Relaxed structures from a DFT study of N on O's site in a stack of monoclinic HfO2(010) between Mo(110) electrodes with 5.6 more O per nm²

They can include metastable forms and reference structures, such as a clean host or a free molecule. Learned potentials proposed many of the starting structures, and made any amorphous part.

A periodic cell (Hf56Mo75NO123), relaxed in r2SCAN:
255
Lattice="10.59 0 0 -1.6816 10.0883 0 -0.1836 -0.7258 30.254" pbc="T T T"
Mo 4.981 2.489 0.047
Mo 7.861 5.641 0.005
Mo 7.565 0.495 0.099
Mo 7.636 3.088 0.089
Mo -0.204 3.832 0.124
Mo -0.062 6.457 0.068
Mo 8.126 8.344 0.05
Mo 0.207 9.107 0.108
Mo 6.18 1.388 2.149
Mo 3.753 3.439 2.134
Mo 3.996 6.123 2.122
Mo 4.227 8.79 2.115
Mo 6.992 9.497 2.145
Mo 0.775 0.044 2.152
Mo 3.486 0.725 2.169
Mo 8.962 2.094 2.238
Mo 1.026 2.718 2.172
Mo 6.45 4.109 2.242
Mo 9.136 4.778 2.241
Mo 1.298 5.449 2.218
Mo 6.665 6.789 2.209
Mo -1.177 7.423 2.219
Mo 1.53 8.102 2.204
Mo 7.418 0.413 4.383
Mo 10.116 1.073 4.395
Mo 2.254 1.754 4.38
Mo 4.952 2.424 4.369
Mo 7.668 3.104 4.385
Mo -0.197 3.771 4.428
Mo 2.516 4.462 4.382
Mo 5.194 5.11 4.4
Mo 7.929 5.785 4.429
Mo 0.05 6.449 4.434
Mo 2.777 7.146 4.401
Mo 5.482 7.802 4.384
Mo 8.199 8.48 4.423
Mo 0.307 9.139 4.413
Mo 3.03 9.815 4.362
Mo 6.21 1.39 6.511
Mo 1.066 2.774 6.541
Mo 0.779 0.043 6.646
Mo 3.503 0.755 6.584
Mo 8.924 2.073 6.608
Mo 3.732 3.446 6.645
Mo 6.409 4.099 6.565
Mo 9.17 4.783 6.627
Mo 6.679 6.783 6.612
Mo 1.533 8.145 6.622
Mo 4.254 8.823 6.612
Mo 6.962 9.451 6.622
Mo 1.275 5.468 6.656
Mo 3.972 6.137 6.654
Mo -1.193 7.436 6.681
Mo 3.077 9.846 8.648
Mo 10.213 1.304 8.679
Mo 5.033 2.363 8.713
Mo 7.583 2.952 8.698
Mo 7.864 5.642 8.74
Mo 0.27 9.203 8.729
Mo 7.422 0.407 8.834
Mo 2.249 1.734 8.793
Mo 2.406 4.326 8.818
Mo 5.28 5.123 8.843
Mo -0.202 3.916 8.863
Mo 0.078 6.554 8.946
Mo 2.701 7.233 8.882
Mo 5.459 7.766 8.856
Mo 8.007 8.442 8.902
O 9.328 0.099 9.978
O 3.547 5.468 10.057
O 9.415 5.434 10.205
O -0.907 8.148 10.192
O -0.256 2.544 10.531
O 2.386 2.925 10.524
O 4.058 7.936 10.502
O 2.115 0.28 10.599
O 6.519 5.268 10.594
O 1.369 7.108 10.632
O 6.802 7.86 10.567
O 4.997 2.799 10.664
O 7.746 2.944 10.681
O 7.019 0.368 10.909
Hf 3.643 1.498 11.521
Hf 8.795 1.425 11.555
Hf 8.032 6.423 11.559
Hf 2.913 6.448 11.756
Hf 0.293 8.696 11.894
Hf 0.96 3.439 11.978
Hf 6.318 3.623 12.006
Hf 5.464 8.751 11.989
O 2.073 9.709 12.433
O 2.608 4.686 12.621
O 7.953 4.797 12.737
O 7.19 9.782 12.68
O -1.183 7.369 12.858
O -0.41 2.246 13.045
O 2.246 2.196 13.038
O 4.866 2.322 13.075
O 7.552 2.29 13.147
O 6.753 7.308 13.109
O 4.124 7.383 13.071
O 1.486 7.366 13.158
O 0.067 4.762 13.3
O 5.298 4.83 13.346
O -0.636 9.762 13.389
O 6.266 -0.299 13.522
Hf 3.676 3.69 14.133
Hf 8.973 3.691 14.136
Hf 8.171 8.707 14.084
Hf 2.863 8.784 14.161
Hf 0.156 6.443 14.543
Hf 0.977 1.365 14.591
Hf 6.278 1.424 14.638
Hf 5.46 6.475 14.591
O 4.411 0.438 15.15
O 9.874 0.334 15.21
O 3.697 5.424 15.218
O 9.021 5.431 15.215
O 2.388 2.796 15.572
O 7.707 2.907 15.619
O -1.044 7.847 15.631
O 1.582 7.862 15.638
O 6.893 7.856 15.601
O -0.239 2.812 15.653
O 5.02 2.86 15.705
O 4.216 7.851 15.682
O 1.063 5.398 16.01
O 1.868 0.376 16.109
N 7.13 0.427 16.136
O 6.355 5.41 16.054
Hf 3.632 1.437 16.736
Hf 8.879 1.378 16.69
Hf 2.803 6.473 16.722
Hf 8.093 6.473 16.719
Hf 1.037 3.665 17.139
Hf 0.224 8.706 17.148
Hf 5.519 8.781 17.134
Hf 6.36 3.666 17.158
O 3.676 -0.328 17.792
O 8.99 -0.334 17.813
O 2.791 4.714 17.794
O 8.098 4.737 17.813
O -0.362 2.295 18.203
O 4.928 2.279 18.214
O -1.195 7.338 18.174
O 4.072 7.324 18.209
O 2.275 2.29 18.264
O 7.581 2.309 18.308
O 1.439 7.325 18.283
O 6.764 7.31 18.29
O 0.155 4.736 18.638
O 6.324 -0.359 18.748
O 1.034 -0.34 18.694
O 5.442 4.73 18.656
Hf 3.703 3.695 19.302
Hf 9 3.679 19.294
Hf 2.868 8.723 19.31
Hf 8.165 8.714 19.307
Hf 0.983 1.415 19.73
Hf 6.293 1.416 19.747
Hf 0.155 6.458 19.745
Hf 5.443 6.482 19.723
O 4.529 0.374 20.412
O 9.832 0.375 20.402
O 3.691 5.424 20.402
O 8.995 5.429 20.394
O 2.42 2.808 20.788
O 7.717 2.82 20.794
O 1.579 7.864 20.797
O 6.868 7.878 20.796
O -0.23 2.816 20.87
O 5.063 2.813 20.869
O 4.221 7.846 20.903
O -1.065 7.851 20.874
O 1.06 5.415 21.248
O 6.344 5.432 21.238
O 1.885 0.387 21.276
O 7.186 0.389 21.282
Hf 3.638 1.42 21.894
Hf 8.94 1.432 21.895
Hf 2.798 6.473 21.908
Hf 8.085 6.478 21.884
Hf 1.066 3.658 22.323
Hf 6.353 3.688 22.308
Hf 0.225 8.721 22.331
Hf 5.504 8.725 22.342
O 3.64 -0.303 23.039
O 8.938 -0.299 23.023
O 2.805 4.728 22.997
O 8.094 4.741 22.97
O -0.353 2.269 23.387
O 4.92 2.285 23.376
O 7.574 2.299 23.431
O -1.216 7.349 23.389
O 1.431 7.335 23.439
O 4.064 7.343 23.44
O 6.719 7.336 23.446
O 2.283 2.289 23.487
O 6.263 -0.312 23.841
O 0.16 4.724 23.813
O 5.442 4.726 23.834
O 1.031 -0.319 23.873
Hf 8.996 3.695 24.446
Hf 3.697 3.681 24.473
Hf 2.865 8.766 24.523
Hf 8.179 8.752 24.467
Hf 6.268 1.449 24.901
Hf 0.159 6.438 24.895
Hf 5.448 6.452 24.926
Hf 1.023 1.399 24.978
O 3.723 5.361 25.64
O 9 5.426 25.571
O 9.948 0.317 25.698
O 4.602 0.364 25.74
O 7.679 2.875 25.898
O 1.597 7.805 25.927
O 6.928 7.872 25.917
O -0.271 2.814 25.99
O 5.076 2.825 26.016
O 2.374 2.879 26.006
O -1.027 7.848 26.098
O 4.25 7.773 26.197
O 7.29 0.347 26.277
O 1.023 5.415 26.441
O 6.393 5.48 26.425
O 2.086 0.365 26.482
Hf 8.881 1.519 27.037
Hf 3.683 1.667 27.145
Hf 2.781 6.372 27.117
Hf 8.151 6.5 27.113
Hf 0.296 8.655 27.416
Hf 5.681 8.762 27.367
Hf 6.418 3.738 27.503
Hf 0.883 3.611 27.564
O 8.079 4.835 28.233
O 7.396 2.193 28.332
O 8.702 -0.09 28.399
O -0.451 2.233 28.494
O 2.17 2.347 28.527
O 4.729 3.061 28.509
O 2.147 4.942 28.537
O 6.801 7.387 28.493
O 1.958 7.803 28.464
O -0.898 7.209 28.674
O 3.943 0.486 28.848
O 4.213 6.07 28.837
O 1.112 -0.276 28.931
O 4.499 8.793 29.036
Mo 9.93 0.384 30.072
Mo 2.134 1.004 30.202
Mo 2.182 3.668 30.23
Mo 5.017 4.468 30.171
Mo 2.484 6.345 30.164
Mo 5.395 7.074 30.174
Mo 2.673 9.004 30.192

A periodic cell (Hf56Mo75NO123), relaxed in HSE06:
255
Lattice="10.59 0 0 -1.6816 10.0883 0 -0.1836 -0.7258 30.254" pbc="T T T"
Mo 7.864 5.652 0.03
Mo 7.595 0.5 0.114
Mo 4.977 2.496 0.077
Mo 7.64 3.086 0.107
Mo -0.058 6.478 0.097
Mo 8.114 8.323 0.073
Mo 0.195 9.125 0.14
Mo -0.172 3.831 0.151
Mo 3.76 3.439 2.14
Mo 4.006 6.119 2.131
Mo 4.226 8.791 2.122
Mo 6.999 9.496 2.145
Mo 0.782 0.044 2.158
Mo 3.49 0.722 2.178
Mo 6.182 1.387 2.153
Mo 8.968 2.09 2.247
Mo 1.025 2.714 2.19
Mo 9.143 4.776 2.24
Mo 1.306 5.453 2.233
Mo 6.664 6.784 2.228
Mo -1.167 7.414 2.224
Mo 1.533 8.098 2.215
Mo 6.464 4.101 2.253
Mo 7.419 0.41 4.389
Mo 10.11 1.072 4.394
Mo 2.258 1.752 4.387
Mo 4.957 2.422 4.369
Mo 7.672 3.108 4.377
Mo -0.193 3.763 4.426
Mo 2.519 4.464 4.381
Mo 5.196 5.102 4.399
Mo 7.937 5.779 4.426
Mo 0.052 6.444 4.43
Mo 2.786 7.151 4.402
Mo 5.49 7.797 4.379
Mo 8.208 8.479 4.426
Mo 0.31 9.134 4.413
Mo 3.035 9.81 4.355
Mo 6.215 1.386 6.495
Mo 1.073 2.766 6.53
Mo 0.783 0.042 6.646
Mo 3.515 0.753 6.58
Mo 8.93 2.074 6.6
Mo 3.742 3.439 6.638
Mo 6.416 4.096 6.557
Mo 9.177 4.783 6.619
Mo 1.29 5.457 6.632
Mo 3.981 6.129 6.642
Mo 6.682 6.778 6.59
Mo 1.539 8.146 6.613
Mo 4.253 8.828 6.613
Mo 6.965 9.445 6.616
Mo -1.185 7.433 6.661
Mo 3.099 9.84 8.63
Mo 10.192 1.312 8.657
Mo 5.048 2.355 8.694
Mo 7.582 2.94 8.686
Mo 7.871 5.643 8.713
Mo 0.276 9.206 8.694
Mo 7.447 0.425 8.806
Mo 2.256 1.74 8.765
Mo -0.199 3.915 8.829
Mo 2.421 4.323 8.785
Mo 5.289 5.13 8.823
Mo 5.479 7.739 8.837
Mo 0.082 6.57 8.921
Mo 2.694 7.224 8.854
Mo 7.998 8.432 8.877
O 9.319 0.084 9.935
O 3.551 5.48 10.017
O -0.888 8.147 10.129
O 9.419 5.444 10.154
O 4.048 7.959 10.436
O -0.262 2.541 10.498
O 2.379 2.928 10.497
O 6.795 7.858 10.54
O 2.124 0.277 10.564
O 4.991 2.798 10.634
O 6.53 5.265 10.554
O 1.371 7.104 10.597
O 7.738 2.948 10.662
O 7.031 0.368 10.876
Hf 8.788 1.427 11.52
Hf 3.629 1.504 11.49
Hf 8.021 6.414 11.536
Hf 2.909 6.447 11.721
Hf 0.953 3.443 11.946
Hf 0.292 8.701 11.863
Hf 6.313 3.619 11.981
Hf 5.467 8.76 11.957
O 2.054 9.718 12.423
O 2.598 4.694 12.596
O 8.862 -0.303 12.657
O 7.943 4.797 12.717
O -1.189 7.379 12.82
O 2.237 2.21 13.016
O -0.415 2.255 13.018
O 4.121 7.389 13.031
O 4.859 2.33 13.051
O 7.547 2.297 13.127
O 6.749 7.314 13.084
O 1.481 7.372 13.13
O 0.057 4.761 13.28
O 5.287 4.832 13.32
O -0.649 9.764 13.359
O 6.253 -0.298 13.492
Hf 3.673 3.694 14.114
Hf 8.972 3.691 14.119
Hf 8.17 8.712 14.062
Hf 2.862 8.785 14.139
Hf 0.157 6.438 14.525
Hf 0.974 1.364 14.57
Hf 6.276 1.418 14.619
Hf 5.457 6.473 14.57
O 4.423 0.43 15.146
O 9.88 0.331 15.197
O 3.702 5.423 15.205
O 9.028 5.428 15.202
O -0.237 2.803 15.639
O 2.39 2.789 15.559
O 7.709 2.9 15.608
O -1.042 7.839 15.612
O 6.895 7.847 15.584
O 1.583 7.854 15.622
O 5.021 2.852 15.69
O 4.217 7.842 15.665
O 1.07 5.396 15.993
O 6.36 5.409 16.035
O 1.876 0.373 16.087
N 7.141 0.421 16.113
Hf 3.629 1.434 16.726
Hf 8.876 1.375 16.681
Hf 2.801 6.47 16.712
Hf 8.091 6.471 16.707
Hf 1.037 3.667 17.131
Hf 6.36 3.667 17.146
Hf 0.224 8.709 17.138
Hf 5.519 8.782 17.125
O 3.663 -0.326 17.793
O 8.977 -0.332 17.816
O 2.781 4.716 17.793
O 8.088 4.739 17.81
O -0.363 2.303 18.2
O 4.924 2.287 18.209
O -1.198 7.346 18.167
O 4.067 7.329 18.203
O 2.272 2.296 18.259
O 7.577 2.316 18.303
O 1.435 7.332 18.277
O 6.76 7.317 18.285
O 0.145 4.738 18.629
O 5.433 4.731 18.647
O 6.311 -0.356 18.735
O 1.023 -0.337 18.682
Hf 3.704 3.696 19.301
Hf 9 3.682 19.292
Hf 2.868 8.724 19.308
Hf 8.166 8.716 19.306
Hf 0.982 1.412 19.73
Hf 6.291 1.413 19.746
Hf 0.154 6.455 19.744
Hf 5.443 6.477 19.722
O 4.539 0.37 20.421
O 9.842 0.372 20.412
O 3.7 5.42 20.409
O 9.004 5.425 20.402
O 2.422 2.8 20.792
O 7.721 2.812 20.797
O 1.582 7.854 20.801
O 6.871 7.868 20.8
O -0.227 2.806 20.876
O 5.066 2.805 20.873
O -1.062 7.842 20.88
O 4.225 7.837 20.906
O 1.068 5.412 21.248
O 6.356 5.427 21.236
O 1.896 0.381 21.275
O 7.196 0.385 21.28
Hf 3.638 1.415 21.901
Hf 8.94 1.429 21.903
Hf 2.797 6.468 21.915
Hf 8.086 6.474 21.893
Hf 1.066 3.659 22.333
Hf 6.356 3.688 22.315
Hf 0.227 8.721 22.341
Hf 5.506 8.727 22.349
O 8.932 -0.3 23.038
O 2.796 4.727 23.011
O 8.088 4.742 22.989
O 3.633 -0.303 23.054
O -0.356 2.276 23.403
O 4.919 2.288 23.389
O 7.572 2.304 23.442
O -1.217 7.355 23.407
O 2.28 2.293 23.498
O 1.429 7.34 23.453
O 4.063 7.349 23.451
O 6.718 7.342 23.457
O 0.154 4.725 23.825
O 5.434 4.725 23.837
O 1.025 -0.319 23.884
O 6.257 -0.312 23.852
Hf 3.698 3.678 24.485
Hf 8.997 3.695 24.466
Hf 2.864 8.766 24.538
Hf 8.179 8.756 24.483
Hf 6.268 1.445 24.919
Hf 0.16 6.433 24.918
Hf 5.448 6.447 24.938
Hf 1.025 1.394 25
O 9.012 5.422 25.599
O 9.955 0.316 25.717
O 3.733 5.355 25.654
O 4.611 0.36 25.763
O 7.682 2.865 25.917
O 6.931 7.869 25.938
O -0.27 2.805 26.025
O 5.076 2.817 26.038
O 2.381 2.86 26.022
O 1.603 7.793 25.951
O -1.019 7.837 26.137
O 4.258 7.76 26.217
O 7.293 0.345 26.301
O 6.404 5.475 26.433
O 2.096 0.352 26.508
O 1.031 5.407 26.466
Hf 8.879 1.513 27.066
Hf 2.789 6.358 27.139
Hf 8.142 6.496 27.134
Hf 3.681 1.666 27.172
Hf 5.68 8.759 27.394
Hf 6.414 3.738 27.531
Hf 0.311 8.644 27.454
Hf 0.877 3.612 27.605
O 8.056 4.845 28.267
O 8.689 -0.092 28.427
O 7.413 2.213 28.359
O -0.444 2.197 28.54
O 4.734 3.051 28.54
O 6.8 7.391 28.516
O 1.998 7.789 28.486
O 2.171 2.35 28.552
O 2.166 4.932 28.56
O -0.881 7.216 28.73
O 3.921 0.492 28.904
O 4.224 6.053 28.886
O 1.132 -0.278 28.964
O 4.515 8.786 29.081
Mo 9.934 0.401 30.078
Mo 2.155 1.01 30.213
Mo 2.164 3.665 30.242
Mo 5.019 4.483 30.197
Mo 2.48 6.352 30.171
Mo 5.41 7.072 30.195
Mo 2.676 8.998 30.214
